Relaxed structures: SrMg2Sn4

In SrMg2Sn4, one Sn atom in 16 (site 4 of 4) was replaced by Ga or Ge. All runs used one cell of 28 atoms, in which the atoms and the lattice relaxed.

SrMg2Sn4 (P-1), relaxed in PBEsol (our DFT code):
{"group": "P-1", "cell": {"a": 6.406, "b": 6.664, "c": 9.327, "alpha": 93.5, "beta": 109.8, "gamma": 90.05}, "sites": [["Mg", "2i", 0.1882, 0.8239, 0.6059], ["Mg", "2i", 0.4231, 0.3199, 0.6043], ["Sn", "2i", 0.1045, 0.5072, 0.3346], ["Sn", "2i", 0.2241, 0.008, 0.3315], ["Sn", "2i", 0.2288, 0.2002, 0.8333], ["Sn", "2i", 0.3947, 0.3045, 0.1677], ["Sr", "2i", 0.2008, 0.7502, 0.9991]]}

SrMg2Sn4 (P-1), relaxed in HSE06 (our DFT code):
{"group": "P-1", "cell": {"a": 6.511, "b": 6.936, "c": 9.138, "alpha": 92.53, "beta": 110.84, "gamma": 90.16}, "sites": [["Mg", "2i", 0.1777, 0.8256, 0.6075], ["Mg", "2i", 0.4305, 0.3243, 0.607], ["Sn", "2i", 0.0938, 0.4936, 0.3347], ["Sn", "2i", 0.2082, 0.2007, 0.8275], ["Sn", "2i", 0.2405, 0.9938, 0.3343], ["Sn", "2i", 0.3806, 0.3006, 0.1725], ["Sr", "2i", 0.2155, 0.7503, 0.9999]]}

SrMg2Sn4 (P-1), relaxed in HSEsol (our DFT code):
{"group": "P-1", "cell": {"a": 6.45, "b": 6.862, "c": 9.048, "alpha": 92.67, "beta": 110.85, "gamma": 90.18}, "sites": [["Mg", "2i", 0.179, 0.8257, 0.6078], ["Mg", "2i", 0.4294, 0.3247, 0.6071], ["Sn", "2i", 0.0928, 0.4941, 0.334], ["Sn", "2i", 0.2084, 0.1992, 0.8281], ["Sn", "2i", 0.2409, 0.9942, 0.3337], ["Sn", "2i", 0.3798, 0.3015, 0.1717], ["Sr", "2i", 0.2168, 0.7502, 0]]}

SrMg2Sn4 (P-1), relaxed in AM05 (SIESTA):
{"group": "P-1", "cell": {"a": 6.385, "b": 6.855, "c": 9.249, "alpha": 92.21, "beta": 109.84, "gamma": 90.14}, "sites": [["Mg", "2i", 0.1782, 0.8242, 0.6008], ["Mg", "2i", 0.4288, 0.3173, 0.5979], ["Sn", "2i", 0.0936, 0.5093, 0.3326], ["Sn", "2i", 0.2304, 0.0096, 0.328], ["Sn", "2i", 0.2323, 0.191, 0.8313], ["Sn", "2i", 0.4003, 0.3155, 0.1709], ["Sr", "2i", 0.1965, 0.7501, 0.9989]]}

Ga substituting for Sn (site 4 of 4) in SrMg2Sn4 (P-1), 1 in 16, relaxed in r2SCAN (our DFT code):
28
Lattice="-8.6462 3.3015 0.0595 0.4117 6.4682 -6.6722 0.4634 -6.5972 -6.7921" pbc="T T T"
Sr 0.74 1.253 -11.758
Sn -6.439 1.268 -11.392
Mg -2.711 2.281 -11.435
Sn -2.202 -0.396 -10.155
Sn -5.053 3.673 -10.128
Mg -4.672 0.746 -8.908
Sn -0.92 1.918 -8.678
Sr -8.093 1.8 -8.317
Sn -6.634 -1.4 -8.107
Mg -2.888 -2.458 -7.975
Sn -6.654 5.093 -8.02
Mg -2.913 4.046 -7.884
Sn -5.273 -3.781 -6.817
Sn -2.434 0.323 -6.674
Sn -5.275 2.722 -6.71
Ga -2.472 6.69 -6.681
Mg -4.96 -0.768 -5.607
Mg -4.911 5.838 -5.612
Sn -1.122 -2.041 -5.287
Sn -1.162 4.539 -5.337
Sr -8.316 4.679 -4.903
Sn -6.857 1.32 -4.621
Mg -3.067 2.428 -4.488
Sn -5.471 3.766 -3.425
Sn -2.657 -0.349 -3.314
Mg -5.087 0.764 -2.081
Sn -1.424 1.897 -1.698
Sr -8.514 1.865 -1.6

Ga substituting for Sn (site 4 of 4) in SrMg2Sn4 (P-1), 1 in 16, relaxed in PBEsol (our DFT code):
28
Lattice="-8.7702 3.2383 0.0263 0.3985 6.359 -6.5319 0.451 -6.4557 -6.62" pbc="T T T"
Sr 0.734 1.176 -11.536
Mg -2.791 2.245 -11.243
Sn -6.573 1.143 -11.121
Sn -2.252 -0.411 -9.98
Sn -5.179 3.539 -9.827
Mg -4.679 0.763 -8.655
Sn -0.935 1.963 -8.6
Sr 0.514 -1.364 -8.2
Sn -6.808 -1.204 -7.994
Sn -6.807 5.152 -7.904
Mg -2.975 -2.414 -7.77
Mg -2.983 3.908 -7.699
Sn -5.47 -3.531 -6.563
Sn -2.44 0.356 -6.584
Ga -2.484 6.549 -6.588
Sn -5.452 2.81 -6.475
Mg -4.966 -0.709 -5.459
Mg -4.933 5.713 -5.469
Sn -1.145 4.398 -5.27
Sn -1.136 -2.054 -5.208
Sr -8.449 4.52 -4.857
Sn -7.007 1.175 -4.518
Mg -3.133 2.43 -4.387
Sn -2.722 -0.389 -3.305
Sn -5.624 3.582 -3.246
Mg -5.076 0.801 -1.949
Sn -1.461 1.907 -1.731
Sr 0.111 -1.313 -1.645

Ga substituting for Sn (site 4 of 4) in SrMg2Sn4 (P-1), 1 in 16, relaxed in HSE06 (our DFT code):
28
Lattice="-8.628 3.298 0.001 0.3784 6.4954 -6.7064 0.4164 -6.5905 -6.7941" pbc="T T T"
Sr 0.681 1.297 -11.773
Sn -6.488 1.33 -11.47
Mg -2.777 2.331 -11.494
Sn -2.239 -0.344 -10.194
Sn -5.097 3.739 -10.215
Mg -4.742 0.735 -9.002
Sn -0.961 1.933 -8.687
Sr -8.125 1.808 -8.384
Sn -6.665 -1.427 -8.146
Sn -6.688 5.074 -8.079
Mg -2.946 -2.428 -8.033
Mg -2.954 4.059 -7.947
Sn -5.289 -3.828 -6.895
Sn -5.294 2.691 -6.801
Sn -2.456 0.322 -6.694
Ga -2.498 6.696 -6.728
Mg -4.996 -0.755 -5.665
Mg -4.95 5.858 -5.687
Sn -1.181 4.56 -5.353
Sn -1.15 -2.019 -5.276
Sr -8.327 4.704 -4.953
Sn -6.869 1.366 -4.679
Mg -3.096 2.442 -4.528
Sn -5.477 3.82 -3.501
Sn -2.647 -0.315 -3.31
Mg -5.135 0.725 -2.178
Sn -1.423 1.91 -1.677
Sr -8.503 1.856 -1.643

Ga substituting for Sn (site 4 of 4) in SrMg2Sn4 (P-1), 1 in 16, relaxed in HSEsol (our DFT code):
28
Lattice="-8.5505 3.2634 0.0216 0.3853 6.4122 -6.6205 0.4258 -6.5293 -6.7295" pbc="T T T"
Sr 0.691 1.259 -11.654
Mg -2.726 2.287 -11.355
Sn -6.418 1.275 -11.326
Sn -2.198 -0.376 -10.086
Sn -5.048 3.658 -10.069
Mg -4.665 0.722 -8.87
Sn -0.93 1.902 -8.61
Sr -8.04 1.78 -8.282
Sn -6.607 -1.396 -8.055
Sn -6.619 5.034 -7.978
Mg -2.896 -2.426 -7.93
Mg -2.905 3.989 -7.834
Sn -5.257 -3.757 -6.791
Sn -5.255 2.674 -6.695
Sn -2.418 0.327 -6.624
Ga -2.455 6.62 -6.635
Mg -4.927 -0.752 -5.58
Mg -4.885 5.773 -5.589
Sn -1.154 4.493 -5.296
Sn -1.125 -2.01 -5.24
Sr -8.247 4.638 -4.891
Sn -6.809 1.322 -4.608
Mg -3.057 2.41 -4.462
Sn -5.442 3.75 -3.428
Sn -2.623 -0.348 -3.282
Mg -5.056 0.743 -2.107
Sn -1.407 1.881 -1.684
Sr -8.426 1.838 -1.616

Ga substituting for Sn (site 4 of 4) in SrMg2Sn4 (P-1), 1 in 16, relaxed in AM05 (SIESTA):
28
Lattice="-8.7778 3.2906 0.0162 0.3403 6.3293 -6.5777 0.4576 -6.5207 -6.7546" pbc="T T T"
Sr 0.691 1.074 -11.741
Mg -2.888 2.067 -11.472
Sn -6.585 1.093 -11.186
Sn -2.347 -0.571 -10.112
Sn -5.168 3.615 -9.982
Sn -0.992 1.923 -8.85
Mg -4.642 0.87 -8.722
Sr 0.465 -1.395 -8.299
Sn -6.813 -1.166 -8.198
Sn -6.847 5.197 -8.055
Mg -2.975 -2.506 -7.815
Mg -3.019 3.778 -7.686
Sn -5.534 -3.514 -6.676
Sn -2.387 0.309 -6.706
Ga -2.485 6.477 -6.687
Sn -5.568 2.829 -6.526
Mg -4.993 -0.64 -5.666
Mg -4.989 5.751 -5.592
Sn -1.179 4.351 -5.264
Sn -1.153 -2.133 -5.242
Sr -8.465 4.526 -4.938
Sn -7.011 1.156 -4.471
Mg -3.205 2.305 -4.509
Sn -2.813 -0.512 -3.344
Sn -5.597 3.677 -3.289
Mg -5.031 0.942 -1.925
Sn -1.488 1.897 -1.846
Sr 0.078 -1.307 -1.644

Ge substituting for Sn (site 4 of 4) in SrMg2Sn4 (P-1), 1 in 16, relaxed in r2SCAN (our DFT code):
28
Lattice="-8.5166 3.2857 -0.0396 0.3178 6.3976 -6.8592 0.3981 -6.5285 -6.975" pbc="T T T"
Sr 0.591 1.213 -12.151
Mg -2.823 2.136 -11.817
Sn -6.438 1.208 -11.735
Sn -2.331 -0.565 -10.375
Sn -5.089 3.633 -10.435
Mg -4.614 0.883 -9.108
Sn -1.043 1.9 -9.071
Sr 0.447 -1.441 -8.636
Sn -6.625 -1.284 -8.436
Sn -6.611 5.17 -8.374
Mg -2.923 -2.502 -8.156
Mg -2.961 4.072 -8.077
Sn -5.362 -3.628 -6.979
Sn -2.428 0.362 -6.941
Sn -5.354 2.835 -6.917
Ge -2.434 6.764 -6.821
Mg -4.869 -0.781 -5.799
Mg -4.812 5.718 -5.75
Sn -1.172 -2.034 -5.54
Sn -1.247 4.491 -5.5
Sr -8.239 4.605 -5.21
Sn -6.776 1.279 -4.817
Mg -3.158 2.303 -4.733
Sn -2.712 -0.533 -3.526
Sn -5.465 3.704 -3.488
Mg -4.858 0.919 -2.049
Sn -1.475 1.831 -2.013
Sr 0.089 -1.376 -1.737

Ge substituting for Sn (site 4 of 4) in SrMg2Sn4 (P-1), 1 in 16, relaxed in PBEsol (our DFT code):
28
Lattice="-8.6384 3.2804 0.0017 0.3146 6.2842 -6.5968 0.4403 -6.5089 -6.7957" pbc="T T T"
Sr 0.64 1.053 -11.781
Mg -2.849 2.036 -11.493
Sn -6.488 1.062 -11.252
Sn -2.356 -0.615 -10.113
Sn -5.112 3.553 -10.02
Sn -1.046 1.9 -8.865
Mg -4.616 0.841 -8.745
Sr 0.449 -1.418 -8.356
Sn -6.743 -1.209 -8.239
Sn -6.758 5.175 -8.121
Mg -2.919 -2.56 -7.85
Mg -2.982 3.89 -7.72
Sn -5.448 -3.544 -6.734
Sn -2.383 0.258 -6.749
Sn -5.488 2.84 -6.603
Ge -2.437 6.544 -6.602
Mg -4.944 -0.702 -5.697
Mg -4.918 5.692 -5.579
Sn -1.114 -2.129 -5.305
Sn -1.182 4.321 -5.227
Sr -8.337 4.488 -4.999
Mg -3.21 2.266 -4.605
Sn -6.866 1.165 -4.513
Sn -2.765 -0.532 -3.45
Sn -5.522 3.643 -3.283
Sn -1.492 1.867 -1.985
Mg -4.903 0.918 -1.936
Sr 0.058 -1.302 -1.652

Ge substituting for Sn (site 4 of 4) in SrMg2Sn4 (P-1), 1 in 16, relaxed in HSE06 (our DFT code):
28
Lattice="-8.5075 3.2827 -0.0076 0.3451 6.397 -6.8238 0.4048 -6.572 -6.9814" pbc="T T T"
Sr 0.616 1.214 -12.129
Sn -6.42 1.199 -11.714
Mg -2.755 2.155 -11.73
Sn -5.071 3.606 -10.416
Sn -2.308 -0.62 -10.322
Mg -4.617 0.813 -9.105
Sn -1.009 1.835 -9.033
Sr 0.468 -1.504 -8.619
Sn -6.598 -1.373 -8.41
Sn -6.593 5.101 -8.331
Mg -2.868 -2.55 -8.109
Mg -2.898 4.02 -8.008
Sn -5.32 -3.719 -7.002
Sn -2.433 0.395 -6.878
Sn -5.312 2.773 -6.91
Ge -2.432 6.817 -6.741
Mg -4.871 -0.815 -5.794
Mg -4.819 5.72 -5.735
Sn -1.155 -2.001 -5.515
Sn -1.228 4.539 -5.466
Sr -8.22 4.622 -5.173
Sn -6.755 1.283 -4.797
Mg -3.104 2.327 -4.665
Sn -2.696 -0.565 -3.463
Sn -5.448 3.715 -3.496
Mg -4.905 0.868 -2.09
Sn -1.447 1.795 -1.983
Sr -8.407 1.859 -1.745

Ge substituting for Sn (site 4 of 4) in SrMg2Sn4 (P-1), 1 in 16, relaxed in HSEsol (our DFT code):
28
Lattice="-8.4256 3.2509 0.0202 0.3617 6.3292 -6.7293 0.4153 -6.53 -6.9111" pbc="T T T"
Sr 0.639 1.192 -11.982
Mg -2.695 2.124 -11.564
Sn -6.339 1.175 -11.545
Sn -5 3.566 -10.271
Sn -2.257 -0.642 -10.195
Mg -4.554 0.779 -8.988
Sn -0.967 1.789 -8.925
Sr 0.486 -1.521 -8.515
Sn -6.516 -1.388 -8.289
Sn -6.512 5.032 -8.193
Mg -2.815 -2.557 -8.004
Mg -2.843 3.946 -7.898
Sn -5.25 -3.718 -6.914
Sn -2.391 0.382 -6.788
Sn -5.247 2.718 -6.805
Ge -2.389 6.757 -6.638
Mg -4.823 -0.807 -5.724
Mg -4.768 5.67 -5.651
Sn -1.127 -1.99 -5.452
Sn -1.199 4.496 -5.396
Sr -8.13 4.582 -5.08
Sn -6.687 1.267 -4.704
Mg -3.059 2.303 -4.594
Sn -2.655 -0.572 -3.413
Sn -5.388 3.684 -3.437
Mg -4.857 0.847 -2.065
Sn -1.417 1.767 -1.959
Sr -8.319 1.822 -1.693

Ge substituting for Sn (site 4 of 4) in SrMg2Sn4 (P-1), 1 in 16, relaxed in AM05 (SIESTA):
28
Lattice="-8.6113 3.3018 -0.0289 0.2522 6.2295 -6.6721 0.407 -6.5717 -6.9809" pbc="T T T"
Sr 0.553 0.927 -12.024
Mg -2.972 1.882 -11.746
Sn -6.514 0.949 -11.416
Sn -2.455 -0.774 -10.337
Sn -5.16 3.557 -10.229
Sn -1.146 1.858 -9.129
Mg -4.591 0.876 -8.897
Sr 0.383 -1.455 -8.531
Sn -6.756 -1.218 -8.469
Sn -6.799 5.171 -8.289
Mg -2.949 -2.633 -7.963
Mg -3.047 3.821 -7.802
Sn -5.512 -3.604 -6.92
Sn -2.364 0.205 -6.919
Sn -5.578 2.785 -6.728
Ge -2.451 6.498 -6.711
Mg -4.96 -0.723 -5.925
Mg -4.957 5.657 -5.733
Sn -1.12 -2.212 -5.422
Sn -1.232 4.235 -5.283
Sr -8.339 4.434 -5.115
Mg -3.301 2.143 -4.759
Sn -6.824 1.106 -4.521
Sn -2.802 -0.632 -3.558
Sn -5.492 3.702 -3.338
Sn -1.529 1.879 -2.111
Mg -4.833 0.986 -1.966
Sr 0.03 -1.288 -1.675
